Relaxed crystal structures

AgNiF6 (P-1), relaxed in r2SCAN:
{"group": "P-1", "cell": {"a": 4.853, "b": 4.937, "c": 9.559, "alpha": 76.64, "beta": 77.31, "gamma": 61.13}, "sites": [["Ag", "1a", 0, 0, 0], ["Ag", "1h", 0.5, 0.5, 0.5], ["Ni", "2i", 0.2054, 0.2825, 0.2497], ["F", "2i", 0.0625, 0.6736, 0.8648], ["F", "2i", 0.1196, 0.452, 0.6375], ["F", "2i", 0.1627, 0.9639, 0.3596], ["F", "2i", 0.2599, 0.6107, 0.1402], ["F", "2i", 0.4766, 0.9667, 0.8626], ["F", "2i", 0.48, 0.232, 0.3639]]}

CuGeF6 (P-1), relaxed in r2SCAN:
{"group": "P-1", "cell": {"a": 5.017, "b": 4.955, "c": 5.164, "alpha": 63.1, "beta": 63.75, "gamma": 57.92}, "sites": [["Cu", "1c", 0, 0.5, 0], ["Ge", "1f", 0.5, 0, 0.5], ["F", "2i", 0.1356, 0.2382, 0.744], ["F", "2i", 0.2555, 0.1111, 0.2611], ["F", "2i", 0.417, 0.6457, 0.7217]]}

CuGeF6 (P-1), relaxed in r2SCAN:
{"group": "P-1", "cell": {"a": 4.829, "b": 4.955, "c": 5.298, "alpha": 60.38, "beta": 63.96, "gamma": 61.69}, "sites": [["Cu", "1f", 0.5, 0, 0.5], ["Ge", "1c", 0, 0.5, 0], ["F", "2i", 0.0828, 0.2844, 0.7784], ["F", "2i", 0.2448, 0.1279, 0.2386], ["F", "2i", 0.3643, 0.6179, 0.7558]]}

CuPtF6 (P-1), relaxed in r2SCAN:
{"group": "P-1", "cell": {"a": 4.939, "b": 4.906, "c": 9.615, "alpha": 75.77, "beta": 75.9, "gamma": 60.15}, "sites": [["Cu", "1a", 0, 0, 0], ["Cu", "1h", 0.5, 0.5, 0.5], ["Pt", "2i", 0.2173, 0.2725, 0.2502], ["F", "2i", 0.053, 0.357, 0.8754], ["F", "2i", 0.1521, 0.7593, 0.6253], ["F", "2i", 0.1944, 0.5432, 0.3732], ["F", "2i", 0.2517, -0.0118, 0.1264], ["F", "2i", 0.4204, 0.7032, 0.8703], ["F", "2i", 0.4905, 0.9057, 0.3727]]}

NiAuF6 (P-1), relaxed in r2SCAN:
{"group": "P-1", "cell": {"a": 4.978, "b": 4.945, "c": 9.674, "alpha": 76.47, "beta": 76.14, "gamma": 60.46}, "sites": [["Au", "1a", 0, 0, 0], ["Au", "1h", 0.5, 0.5, 0.5], ["Ni", "2i", 0.2198, 0.265, 0.2501], ["F", "2i", 0.0491, 0.7079, 0.8761], ["F", "2i", 0.144, 0.4574, 0.6277], ["F", "2i", 0.1998, 0.9132, 0.3693], ["F", "2i", 0.2489, 0.6364, 0.131], ["F", "2i", 0.4226, 0.9904, 0.8682], ["F", "2i", 0.5006, 0.2446, 0.372]]}
